Relaxed crystal structures

AgO (Fm-3m), relaxed in r2SCAN:
{"group": "Fm-3m", "cell": {"a": 4.613}, "sites": [["Ag", "4a", 0, 0, 0], ["O", "4b", 0.5, 0.5, 0.5]]}

AgS (Fm-3m), relaxed in r2SCAN:
{"group": "Fm-3m", "cell": {"a": 5.251}, "sites": [["Ag", "4a", 0, 0, 0], ["S", "4b", 0.5, 0.5, 0.5]]}

AgSe (Fm-3m), relaxed in r2SCAN:
{"group": "Fm-3m", "cell": {"a": 5.476}, "sites": [["Ag", "4a", 0, 0, 0], ["Se", "4b", 0.5, 0.5, 0.5]]}

AgTe (Fm-3m), relaxed in r2SCAN:
{"group": "Fm-3m", "cell": {"a": 5.824}, "sites": [["Ag", "4a", 0, 0, 0], ["Te", "4b", 0.5, 0.5, 0.5]]}
